Relaxed structures: I4/mcm Ta5Si3(211) on P4/nmm Ba2OTe(001)

2 cells of Ta5Si3(211) on 6 of Ba2OTe(001), with [01-1] along [120]; the film is strained by +1.5% and +0.2% in the plane and −0.5% along its normal. The learned potential PET-MAD placed the film on the substrate, for up to three pairs of terminations. DFT then relaxed up to 6 Å on each side of the interface, with the rest of the substrate held and the rest of the film rigid, and the same atoms of each slab alone.

The interface (48 Ba, 24 O, 48 Si, 80 Ta and 24 Te atoms), relaxed in r2SCAN+rVV10:
224
Lattice="5.0417 10.0835 0 -10.0835 10.0835 0 0 0 44.8" pbc="T T F"
Ba 0.003 2.524 6.722
Ba -5.038 7.565 6.722
Ba 0.003 7.565 6.722
Ba -5.038 12.607 6.722
Ba 0.003 12.607 6.722
Ba -5.038 17.649 6.722
Te -2.519 5.045 7.044
Te 2.523 5.045 7.044
Te -7.561 10.087 7.044
Te -2.519 10.087 7.044
Te 2.523 10.087 7.044
Te -2.519 15.128 7.044
O 0.005 2.526 9.102
O -5.037 7.567 9.102
O 0.005 7.567 9.102
O -5.037 12.609 9.102
O 0.005 12.609 9.102
O -5.037 17.651 9.102
Ba -0.006 5.042 10.008
Ba -2.528 7.563 10.004
Ba 2.514 7.563 10.004
Ba -5.048 10.083 10.008
Ba -0.006 10.083 10.008
Ba 5.036 10.083 10.008
Ba -7.57 12.605 10.004
Ba -2.528 12.605 10.004
Ba 2.514 12.605 10.004
Ba -5.048 15.125 10.008
Ba -0.006 15.125 10.008
Ba -2.528 17.646 10.004
O -2.521 5.042 10.885
O 2.521 5.042 10.885
O -7.563 10.084 10.885
O -2.521 10.084 10.885
O 2.521 10.084 10.885
O -2.521 15.125 10.885
Te 0 2.521 12.97
Te -5.042 7.563 12.97
Te 0 7.563 12.97
Te -5.042 12.604 12.97
Te 0 12.604 12.97
Te -5.042 17.646 12.97
Ba -2.521 5.042 13.324
Ba 2.521 5.042 13.324
Ba -7.563 10.084 13.324
Ba -2.521 10.084 13.324
Ba 2.521 10.084 13.324
Ba -2.521 15.125 13.324
Ba 0 2.521 16.638
Ba -5.042 7.563 16.638
Ba 0 7.563 16.638
Ba -5.042 12.604 16.638
Ba 0 12.604 16.638
Ba -5.042 17.646 16.638
Te -2.521 5.042 16.992
Te 2.521 5.042 16.992
Te -7.563 10.084 16.992
Te -2.521 10.084 16.992
Te 2.521 10.084 16.992
Te -2.521 15.125 16.992
O 0 2.521 19.077
O -5.042 7.563 19.077
O 0 7.563 19.077
O -5.042 12.604 19.077
O 0 12.604 19.077
O -5.042 17.646 19.077
Ba 0.022 5.063 19.945
Ba -2.548 7.553 19.922
Ba -10.034 10.07 19.916
Ba -5.094 10.058 19.863
Ba -2.526 12.613 19.887
Ba 2.507 12.603 19.932
Ba -5.076 15.154 19.941
Ba -2.495 17.575 19.948
Ba -5.033 5.033 20.003
Ba 2.509 7.644 19.954
Ba -0.045 10.097 20.007
Ba -7.561 12.654 20.077
O -2.592 10.119 20.72
O -2.448 4.986 20.793
O -7.597 10.116 20.778
O -2.612 15.056 20.843
O 2.544 5.175 20.881
O 2.607 10.13 20.931
Te -5.084 7.453 22.643
Te -0.085 12.5 22.84
Te -0.132 7.843 22.924
Te -4.928 17.713 22.986
Ba -7.469 9.828 23.201
Ba -2.78 10.014 23.164
Ba -2.464 5.206 23.292
Ba 2.629 10.207 23.34
Te -5.347 12.38 23.26
Ba -2.568 15.02 23.342
Te 0.406 2.71 23.424
Ba 2.444 5.408 23.374
Ta -0.98 8.267 25.746
Ta 0.049 12.417 25.729
Ta -7.507 12.451 25.718
Si -2.701 3.462 25.829
Si -5.188 13.822 25.814
Ta -3.897 18.338 25.792
Si -3.495 7.161 25.874
Si -6.205 17.206 26.045
Si 0.325 0.745 26.223
Si 0.289 6.005 26.328
Ta -4.787 10.967 26.288
Si -2.146 10.974 26.268
Ta 2.728 10.883 26.442
Si -2.237 16.196 26.363
Ta -0.164 3.399 26.579
Ta -4.833 4.967 26.819
Ta -2.759 13.612 26.867
Ta -7.366 15.008 26.887
Ta -5.739 8.102 27.068
Ta 1.742 8.113 27.137
Ta -2.059 5.609 27.462
Ta -4.604 15.772 27.501
Ta -7.551 10.303 27.593
Ta -2.973 8.89 27.72
Ta -0.017 10.29 27.672
Ta -5.51 18.944 27.857
Si -0.616 7.697 28.149
Ta -5.58 12.682 28.059
Ta 2.003 12.668 28.147
Si -3.082 17.825 28.134
Si -8.258 13.067 28.347
Si -0.63 13.104 28.373
Si -5.163 10.242 28.842
Ta -0.287 1.474 28.866
Si 3.234 6.836 28.918
Si -4.304 6.888 28.901
Si 2.36 10.247 28.947
Ta -2.798 11.567 28.859
Ta 0.823 5.672 28.985
Ta -1.658 15.784 28.976
Si -3.796 14.186 29.447
Si -1.271 4.115 29.468
Ta -3.898 4.407 29.738
Ta -6.433 14.451 29.736
Si -8.926 9.494 29.774
Si -1.395 9.466 29.767
Ta -6.554 8.406 30.106
Ta 0.991 8.368 30.105
Ta -1.976 6.9 30.196
Ta -4.496 17.008 30.198
Ta -7.394 11.541 30.342
Ta 0.157 11.527 30.367
Ta -3.803 9.107 30.807
Ta 3.775 9.1 30.825
Ta 0.821 3.637 31.014
Ta -4.66 12.22 31.038
Ta 2.903 12.22 31.038
Ta -1.7 13.72 31.014
Si 0.262 1.077 31.415
Ta -4.779 6.116 31.418
Ta 2.783 6.116 31.418
Si -2.259 11.161 31.415
Si 0.151 6.409 31.695
Si -2.37 16.492 31.695
Ta -1.975 4.858 32.192
Si -6.888 13.716 32.24
Si 0.675 13.716 32.24
Ta -4.496 14.941 32.192
Ta -8.436 9.092 32.303
Ta -0.873 9.092 32.303
Si -6.046 10.32 32.258
Si 1.516 10.32 32.258
Si -3.003 7.544 32.803
Si -5.524 17.628 32.803
Si -0.591 2.787 33.054
Ta -5.633 7.85 33.051
Ta 1.93 7.85 33.051
Si -3.111 12.871 33.054
Ta -8.254 11.81 33.427
Ta -0.692 11.81 33.427
Ta -3.667 10.309 33.471
Ta 3.895 10.309 33.471
Ta 0.964 4.856 33.674
Ta -1.557 14.94 33.674
Ta -5.519 12.498 34.136
Ta 2.044 12.498 34.136
Ta -0.914 7.034 34.33
Ta -3.435 17.118 34.33
Ta -3.821 5.554 34.382
Ta -6.341 15.637 34.382
Si -1.461 4.472 34.742
Si -3.982 14.555 34.742
Ta -6.494 9.576 34.772
Ta 1.068 9.576 34.772
Si -9.111 9.868 35.027
Si -1.548 9.868 35.027
Si -6.085 7.061 35.494
Si 1.478 7.061 35.494
Ta -3.622 8.227 35.478
Ta 3.941 8.227 35.478
Si -7.732 13.699 35.528
Si -0.17 13.699 35.528
Ta -0.033 2.368 35.556
Ta -2.554 12.451 35.556
Si -4.693 10.956 36.113
Si 2.87 10.956 36.113
Ta -7.409 11.277 36.538
Ta 0.154 11.277 36.538
Si -2.21 6.156 36.587
Si -4.731 16.24 36.587
Ta 0.168 5.053 36.678
Ta -2.353 15.137 36.678
Ta -2.869 3.578 36.822
Ta -5.389 13.662 36.822
Ta -8.201 8.256 36.884
Ta -0.639 8.256 36.884
Ta -4.664 5.849 37.269
Ta 2.898 5.849 37.269
Ta -5.399 8.844 37.418
Ta 2.163 8.844 37.418
Ta 0.002 0.386 37.517
Ta -2.519 10.47 37.517
Ta -8.215 13.299 38.009
Ta -0.653 13.299 38.009
Si -0.676 2.939 38.136
Si -3.05 7.921 38.128
Si -3.197 13.022 38.136
Si -5.571 18.004 38.128

The strained slab of I4/mcm Ta5Si3(211) alone (48 Si and 80 Ta atoms), relaxed in r2SCAN+rVV10:
128
Lattice="5.0417 10.0835 0 -10.0835 10.0835 0 0 0 25.6" pbc="T T F"
Si -2.694 3.531 6.58
Si -5.215 13.615 6.58
Ta -1.264 8.397 6.7
Ta -3.785 18.48 6.7
Si -3.599 7.155 6.75
Ta -7.459 12.358 6.782
Ta 0.104 12.358 6.782
Si -6.12 17.238 6.75
Si 0.341 0.866 7.072
Si 0.238 6.081 7.149
Si -2.18 10.95 7.072
Si -2.283 16.165 7.149
Ta -4.805 10.879 7.222
Ta 2.757 10.879 7.222
Ta -0.259 3.499 7.699
Ta -4.887 4.954 7.677
Ta -2.78 13.582 7.699
Ta -7.408 15.038 7.677
Ta -5.782 8.085 7.952
Ta 1.78 8.086 7.952
Ta -2.115 5.646 8.322
Ta -4.636 15.729 8.322
Ta -7.594 10.282 8.547
Ta -0.032 10.282 8.547
Ta -2.997 8.871 8.675
Ta -5.517 18.955 8.675
Si -0.6 7.693 9.001
Ta -5.593 12.668 8.956
Ta 1.969 12.668 8.956
Si -3.121 17.777 9.001
Si -8.237 13.117 9.267
Si -0.675 13.117 9.267
Ta -0.281 1.481 9.738
Ta -2.802 11.565 9.738
Ta 0.831 5.679 9.817
Si -4.346 6.872 9.797
Si 3.217 6.872 9.797
Si -5.191 10.249 9.769
Si 2.372 10.249 9.769
Ta -1.689 15.762 9.817
Si -1.286 4.109 10.309
Si -3.807 14.192 10.309
Ta -3.908 4.394 10.603
Ta -6.428 14.477 10.603
Si -8.963 9.474 10.659
Si -1.4 9.474 10.659
Ta -6.576 8.387 10.982
Ta 0.987 8.387 10.982
Ta -1.993 6.909 11.06
Ta -4.514 16.992 11.06
Ta -7.415 11.537 11.245
Ta 0.147 11.537 11.245
Ta -3.816 9.101 11.694
Ta 3.747 9.101 11.694
Ta 0.805 3.638 11.885
Ta -4.676 12.222 11.91
Ta 2.886 12.222 11.91
Ta -1.716 13.722 11.885
Si 0.246 1.079 12.287
Ta -4.796 6.118 12.29
Ta 2.767 6.118 12.29
Si -2.275 11.163 12.287
Si 0.135 6.411 12.566
Si -2.386 16.494 12.566
Ta -1.991 4.859 13.063
Si -6.063 10.322 13.129
Si 1.5 10.322 13.129
Si -6.904 13.718 13.111
Si 0.659 13.718 13.111
Ta -4.512 14.943 13.063
Ta -8.452 9.094 13.174
Ta -0.889 9.094 13.174
Si -3.019 7.546 13.675
Si -5.54 17.629 13.675
Si -0.607 2.789 13.925
Ta -5.649 7.852 13.923
Ta 1.914 7.852 13.923
Si -3.128 12.873 13.925
Ta -3.684 10.311 14.342
Ta 3.879 10.311 14.342
Ta -8.271 11.811 14.299
Ta -0.708 11.811 14.299
Ta 0.948 4.858 14.545
Ta -1.573 14.942 14.545
Ta -5.535 12.5 15.008
Ta 2.027 12.5 15.008
Ta -0.93 7.036 15.201
Ta -3.451 17.12 15.201
Ta -3.837 5.555 15.254
Ta -6.358 15.639 15.254
Si -1.478 4.473 15.613
Ta -6.51 9.577 15.644
Ta 1.052 9.577 15.644
Si -3.998 14.557 15.613
Si -9.127 9.87 15.898
Si -1.565 9.87 15.898
Ta -3.638 8.228 16.349
Ta 3.925 8.228 16.349
Ta -0.05 2.37 16.428
Si -6.101 7.063 16.366
Si 1.461 7.063 16.366
Ta -2.571 12.453 16.428
Si -7.748 13.7 16.4
Si -0.186 13.7 16.4
Si -4.709 10.958 16.984
Si 2.854 10.958 16.984
Ta -7.425 11.278 17.409
Ta 0.137 11.278 17.409
Ta 0.151 5.055 17.549
Si -2.226 6.158 17.459
Ta -2.369 15.139 17.549
Si -4.747 16.242 17.459
Ta -2.885 3.58 17.694
Ta -5.406 13.663 17.694
Ta -8.218 8.258 17.755
Ta -0.655 8.258 17.755
Ta -4.681 5.851 18.14
Ta 2.882 5.851 18.14
Ta -5.416 8.845 18.29
Ta 2.147 8.845 18.29
Ta -0.015 0.388 18.389
Ta -2.536 10.472 18.389
Ta -8.232 13.301 18.88
Ta -0.669 13.301 18.88
Si -0.692 2.94 19.007
Si -3.067 7.922 18.999
Si -3.213 13.024 19.007
Si -5.587 18.006 18.999

The interface (48 Ba, 24 O, 48 Si, 80 Ta and 24 Te atoms), relaxed in r2SCAN+rVV10:
224
Lattice="5.0417 10.0835 0 -10.0835 10.0835 0 0 0 44.8" pbc="T T F"
Ba 0.003 2.524 6.799
Ba -5.038 7.565 6.799
Ba 0.003 7.565 6.799
Ba -5.038 12.607 6.799
Ba 0.003 12.607 6.799
Ba -5.038 17.649 6.799
Te -2.519 5.045 7.12
Te 2.523 5.045 7.12
Te -7.561 10.087 7.12
Te -2.519 10.087 7.12
Te 2.523 10.087 7.12
Te -2.519 15.128 7.12
O 0.005 2.526 9.179
O -5.037 7.567 9.179
O 0.005 7.567 9.179
O -5.037 12.609 9.179
O 0.005 12.609 9.179
O -5.037 17.651 9.179
Ba -0.006 5.042 10.085
Ba -2.528 7.563 10.08
Ba 2.514 7.563 10.08
Ba -5.048 10.083 10.085
Ba -0.006 10.083 10.085
Ba 5.036 10.083 10.085
Ba -7.57 12.605 10.08
Ba -2.528 12.605 10.08
Ba 2.514 12.605 10.08
Ba -5.048 15.125 10.085
Ba -0.006 15.125 10.085
Ba -2.528 17.646 10.08
O -2.521 5.042 10.961
O 2.521 5.042 10.961
O -7.563 10.084 10.961
O -2.521 10.084 10.961
O 2.521 10.084 10.961
O -2.521 15.125 10.961
Te 0 2.521 13.046
Te -5.042 7.563 13.046
Te 0 7.563 13.046
Te -5.042 12.604 13.046
Te 0 12.604 13.046
Te -5.042 17.646 13.046
Ba -2.521 5.042 13.4
Ba 2.521 5.042 13.4
Ba -7.563 10.084 13.4
Ba -2.521 10.084 13.4
Ba 2.521 10.084 13.4
Ba -2.521 15.125 13.4
Ba 0 2.521 16.714
Ba -5.042 7.563 16.714
Ba 0 7.563 16.714
Ba -5.042 12.604 16.714
Ba 0 12.604 16.714
Ba -5.042 17.646 16.714
Te -2.521 5.042 17.068
Te 2.521 5.042 17.068
Te -7.563 10.084 17.068
Te -2.521 10.084 17.068
Te 2.521 10.084 17.068
Te -2.521 15.125 17.068
O 0 2.521 19.153
O -5.042 7.563 19.153
O 0 7.563 19.153
O -5.042 12.604 19.153
O 0 12.604 19.153
O -5.042 17.646 19.153
Ba -10.05 10.063 19.944
Ba -0.063 5.084 20.04
Ba 2.532 7.537 20.015
Ba -2.571 7.597 19.996
Ba -5.058 10.115 20.005
Ba 2.476 12.524 20.013
Ba -2.503 12.602 20.045
Ba -7.539 12.761 19.975
Ba -0.012 15.134 19.968
Ba -7.515 7.587 20.078
Ba -0.007 10.053 20.071
Ba -4.975 15.145 20.168
O -2.538 4.926 20.828
O -2.545 10.097 20.826
O 2.631 10.005 20.927
O -7.616 10.307 20.899
O -2.485 15.154 20.943
O 2.453 5.095 21.062
Te -5.092 7.661 22.741
Te -0.32 7.573 22.906
Te 0.059 12.265 22.942
Te -4.834 17.718 22.904
Te -4.814 12.684 23.025
Ba -2.721 5.106 23.256
Ba -2.662 10.132 23.326
Ba -7.514 10.414 23.274
Ba 2.687 9.943 23.409
Ba -2.268 15.13 23.465
Ba 2.404 5.37 23.581
Te -0.219 2.687 23.968
Ta -1.486 7.752 25.706
Si -6.711 8.055 25.661
Si 1.075 8.245 25.746
Ta -4.241 17.828 25.679
Si -6.69 13.196 25.766
Si 0.874 13.384 25.753
Ta 0.314 10.896 26.18
Ta -4.326 12.298 26.204
Ta -1.881 2.232 26.29
Ta -7.158 10.678 26.431
Ta -5.111 15.293 26.58
Ta -2.614 5.342 26.686
Ta 0.972 2.774 26.787
Ta -1.598 12.958 26.923
Ta 3.171 7.454 27.003
Ta -4.453 7.559 26.96
Ta 0.151 6.099 27.139
Ta -2.327 9.945 27.192
Si -7.596 14.972 27.219
Si -0.032 15.066 27.246
Ta -2.415 16.092 27.178
Ta -4.896 19.948 27.269
Si 2.441 10.209 27.599
Si -5.036 10.265 27.727
Si -1.131 3.966 28.238
Si -2.094 7.543 28.243
Ta 0.298 8.74 28.236
Ta -7.246 8.708 28.264
Si -3.7 14.053 28.301
Si -4.588 17.558 28.267
Ta -6.17 12.943 28.361
Ta 1.376 12.993 28.378
Si -0.652 11.327 28.749
Si -8.291 11.371 28.806
Ta -0.816 1.485 29.014
Ta -3.261 11.586 29.049
Si -5.815 6.634 29.066
Si 1.758 6.622 29.079
Ta -5.972 15.592 29.418
Ta 1.198 4.048 29.48
Ta -3.465 5.575 29.455
Ta -1.321 14.169 29.489
Ta -4.259 8.662 29.664
Ta 3.295 8.689 29.651
Ta -0.668 6.234 30.088
Ta -3.183 16.321 30.128
Ta -6.124 10.859 30.319
Ta 1.435 10.866 30.33
Ta -9.105 9.375 30.376
Ta -1.527 9.377 30.359
Ta -1.627 3.247 30.733
Si 0.885 8.299 30.747
Ta -4.154 13.325 30.749
Si -6.676 8.306 30.756
Si -6.791 13.641 31.014
Si 0.772 13.641 31.014
Ta -8.917 12.089 31.511
Ta -1.354 12.089 31.511
Ta -5.294 6.241 31.623
Ta 2.268 6.241 31.623
Si -2.905 7.469 31.578
Si -3.746 10.865 31.56
Si 3.817 10.865 31.56
Si -5.426 17.552 31.578
Si 0.139 4.692 32.123
Si -2.382 14.776 32.123
Ta -2.493 4.982 32.396
Si -7.534 10.024 32.401
Si 0.028 10.024 32.401
Ta -5.014 15.066 32.396
Ta -0.531 7.461 32.8
Ta -5.131 8.961 32.774
Ta 2.431 8.961 32.774
Ta -3.052 17.545 32.8
Ta -5.978 12.097 33.001
Ta 1.585 12.097 33.001
Ta -2.392 9.651 33.439
Ta -4.913 19.734 33.439
Ta -7.806 14.3 33.642
Ta -0.243 14.3 33.642
Ta -0.715 2.713 33.685
Ta -3.236 12.796 33.685
Si -8.403 11.718 34.028
Si -0.841 11.718 34.028
Ta -3.378 6.693 34.071
Ta -5.899 16.777 34.071
Si -6.001 7.016 34.383
Si 1.562 7.016 34.383
Si -2.917 4.236 34.906
Ta -0.543 5.442 34.851
Si -5.437 14.32 34.906
Ta -3.063 15.525 34.851
Ta -7.022 9.623 34.953
Ta 0.541 9.623 34.953
Si -4.631 10.948 34.954
Si 2.931 10.948 34.954
Si -1.57 8.06 35.403
Si -4.091 18.144 35.403
Si 0.86 3.402 35.651
Ta -4.212 8.5 35.715
Ta 3.35 8.5 35.715
Si -1.66 13.485 35.651
Ta -6.814 12.335 36.005
Ta 0.748 12.335 36.005
Ta 0.327 0.806 36.133
Ta -2.194 10.89 36.133
Ta -5.15 5.452 36.336
Ta 2.413 5.452 36.336
Ta -1.485 2.988 36.759
Ta -4.005 13.072 36.759
Ta -2.398 6.14 36.984
Ta -7.039 7.644 37.001
Ta 0.524 7.644 37.001
Ta -4.919 16.224 36.984
Si 0.043 5.038 37.519
Ta -4.961 10.27 37.465
Ta 2.602 10.27 37.465
Si -2.478 15.122 37.519
Si -7.6 10.27 37.65
Si -0.037 10.27 37.65
Ta -2.297 8.804 37.892
Ta -4.818 18.888 37.892
Si -3.684 3.968 37.954
Ta -8.564 12.86 37.972
Ta -1.001 12.86 37.972
Si -6.205 14.051 37.954
Si -4.574 7.533 38.089
Si 2.988 7.533 38.089

The strained slab of I4/mcm Ta5Si3(211) alone (48 Si and 80 Ta atoms), relaxed in r2SCAN+rVV10:
128
Lattice="5.0417 10.0835 0 -10.0835 10.0835 0 0 0 25.6" pbc="T T F"
Si -6.64 8.136 6.548
Si 0.923 8.136 6.548
Si -6.684 13.259 6.586
Si 0.878 13.259 6.586
Ta -1.631 7.842 6.677
Ta -4.151 17.925 6.677
Ta -7.193 10.758 7.226
Ta 0.369 10.758 7.226
Ta -1.862 2.171 7.282
Ta -4.383 12.255 7.282
Ta -2.569 5.299 7.474
Ta -5.09 15.382 7.474
Ta 0.954 2.841 7.822
Ta -1.567 12.925 7.822
Ta -4.453 7.526 7.879
Ta 3.11 7.526 7.879
Ta 0.14 6.046 8.032
Ta -2.381 16.13 8.032
Si -7.57 15.027 8.077
Si -0.007 15.027 8.077
Ta -9.914 9.919 8.191
Ta -2.351 9.919 8.191
Si -5.112 10.221 8.648
Si 2.451 10.221 8.648
Ta -7.275 8.715 9.141
Ta 0.288 8.715 9.141
Si -1.177 4.02 9.196
Si -2.1 7.497 9.178
Si -3.698 14.103 9.196
Si -4.621 17.58 9.178
Ta -6.175 12.974 9.252
Ta 1.388 12.974 9.252
Si -8.246 11.348 9.707
Si -0.684 11.348 9.707
Ta -0.785 1.518 9.947
Ta -3.306 11.602 9.947
Si -5.818 6.639 9.974
Si 1.745 6.639 9.974
Ta -3.47 5.543 10.332
Ta -5.991 15.626 10.332
Ta 1.199 4.083 10.382
Ta -1.321 14.166 10.382
Ta -4.268 8.674 10.588
Ta 3.295 8.674 10.588
Ta -0.669 6.243 11.022
Ta -3.19 16.327 11.022
Ta -9.106 9.381 11.285
Ta -1.544 9.381 11.285
Ta -6.133 10.877 11.255
Ta 1.43 10.877 11.255
Ta -1.635 3.26 11.657
Si -6.685 8.311 11.659
Si 0.878 8.311 11.659
Ta -4.156 13.344 11.657
Si -6.795 13.65 11.928
Si 0.767 13.65 11.928
Ta -8.922 12.099 12.425
Ta -1.359 12.099 12.425
Ta -5.299 6.25 12.537
Ta 2.264 6.25 12.537
Si -2.909 7.478 12.492
Si -3.751 10.874 12.474
Si 3.812 10.874 12.474
Si -5.43 17.561 12.492
Si 0.134 4.702 13.037
Si -2.387 14.785 13.037
Ta -2.498 4.992 13.31
Si -7.539 10.033 13.315
Si 0.023 10.033 13.315
Ta -5.019 15.075 13.31
Ta -0.536 7.47 13.713
Ta -5.136 8.971 13.688
Ta 2.426 8.971 13.688
Ta -3.057 17.554 13.713
Ta -5.983 12.106 13.915
Ta 1.58 12.106 13.915
Ta -2.397 9.66 14.353
Ta -4.918 19.744 14.353
Ta -0.72 2.722 14.599
Ta -3.241 12.806 14.599
Ta -7.81 14.309 14.556
Ta -0.248 14.309 14.556
Si -8.408 11.727 14.942
Si -0.846 11.727 14.942
Ta -3.383 6.703 14.985
Ta -5.904 16.786 14.985
Si -6.006 7.025 15.297
Si 1.557 7.025 15.297
Si -2.921 4.246 15.82
Ta -0.547 5.451 15.765
Si -5.442 14.329 15.82
Ta -3.068 15.534 15.765
Ta -7.027 9.632 15.867
Ta 0.536 9.632 15.867
Si -4.636 10.957 15.868
Si 2.927 10.957 15.868
Si -1.575 8.07 16.317
Si -4.096 18.153 16.317
Si 0.856 3.411 16.565
Ta -4.217 8.51 16.629
Ta 3.346 8.51 16.629
Si -1.665 13.495 16.565
Ta -6.819 12.345 16.919
Ta 0.744 12.345 16.919
Ta 0.322 0.815 17.047
Ta -2.199 10.899 17.047
Ta -5.155 5.461 17.25
Ta 2.408 5.461 17.25
Ta -1.489 2.998 17.673
Ta -4.01 13.081 17.673
Ta -2.403 6.15 17.898
Ta -7.044 7.654 17.915
Ta 0.519 7.654 17.915
Ta -4.924 16.233 17.898
Si 0.038 5.048 18.433
Ta -4.965 10.279 18.38
Ta 2.597 10.279 18.38
Si -2.483 15.131 18.433
Si -7.605 10.279 18.564
Si -0.042 10.279 18.564
Ta -2.302 8.813 18.806
Ta -4.823 18.897 18.806
Si -3.689 3.977 18.868
Ta -8.569 12.869 18.886
Ta -1.006 12.869 18.886
Si -6.21 14.061 18.868
Si -4.579 7.543 19.003
Si 2.983 7.543 19.003
